Relaxed structures: Fm-3m BaF2(110) on F-43m CuI(110)

1 cell of BaF2(110) on 1 of CuI(110), with [1-10] along [1-10]; the film is strained by −2.8% and −2.8% in the plane and +2.6% along its normal. The learned potential PET-MAD placed the film on the substrate, for up to three pairs of terminations. DFT then relaxed up to 6 Å on each side of the interface, with the rest of the substrate held and the rest of the film rigid, and the same atoms of each slab alone.

The interface (9 Ba, 9 Cu, 18 F and 9 I atoms), relaxed in r2SCAN+rVV10:
45
Lattice="4.2321 0 0 0 5.9851 0 0 0 50.4" pbc="T T F"
I 2.1 1.431 6.597
Cu 4.214 0.667 7.789
Cu 2.138 2.717 8.78
I 0.013 4.346 8.912
Cu 0.006 5.941 10.913
I 2.12 1.448 11.035
Cu 2.116 2.993 13.109
I 0 4.489 13.109
Cu 0 0 15.225
I 2.116 1.496 15.225
Cu 2.116 2.993 17.341
I 0 4.489 17.341
I 2.11 1.461 19.425
Cu 4.226 5.949 19.5
Cu 2.103 2.966 21.51
I 4.219 4.454 21.632
I 2.098 1.448 23.589
Cu 4.214 0.046 23.651
F 4.21 5.608 25.694
Ba 2.094 4.067 25.936
F 4.21 2.722 26.12
Ba 4.208 1.078 28.08
F 2.092 2.611 28.137
F 2.092 5.511 28.08
F 4.207 2.508 30.337
F 4.207 5.59 30.334
Ba 2.091 4.054 30.355
Ba 4.206 1.06 32.583
F 2.09 2.594 32.583
F 2.092 5.511 32.584
F 4.208 2.518 34.816
Ba 2.09 4.052 34.816
F 4.206 5.587 34.815
Ba 4.206 1.06 37.048
F 2.09 2.594 37.048
F 2.092 5.511 37.049
F 4.207 2.512 39.3
Ba 2.089 4.052 39.274
F 4.206 5.592 39.299
F 2.088 2.607 41.519
F 2.09 5.498 41.519
Ba 4.203 1.06 41.582
Ba 2.089 4.05 43.646
F 4.207 2.604 43.73
F 4.206 5.494 43.72

The strained slab of Fm-3m BaF2(110) alone (9 Ba and 18 F atoms), relaxed in r2SCAN+rVV10:
27
Lattice="4.2321 0 0 0 5.9851 0 0 0 32" pbc="T T F"
F 4.196 2.576 7.086
F 4.195 5.466 7.096
Ba 2.078 4.022 7.169
Ba 4.192 1.032 9.233
F 2.077 2.579 9.296
F 2.079 5.47 9.296
F 4.196 2.483 11.517
Ba 2.078 4.024 11.541
F 4.195 5.564 11.517
Ba 4.195 1.031 13.767
F 2.079 2.565 13.767
F 2.081 5.482 13.768
F 4.197 2.489 16
Ba 2.079 4.023 16
F 4.195 5.558 15.999
Ba 4.195 1.031 18.232
F 2.079 2.565 18.232
F 2.081 5.482 18.233
F 4.196 2.483 20.484
Ba 2.078 4.023 20.458
F 4.195 5.563 20.483
F 2.077 2.578 22.703
F 2.079 5.469 22.703
Ba 4.192 1.031 22.766
Ba 2.078 4.021 24.83
F 4.196 2.575 24.914
F 4.195 5.465 24.904
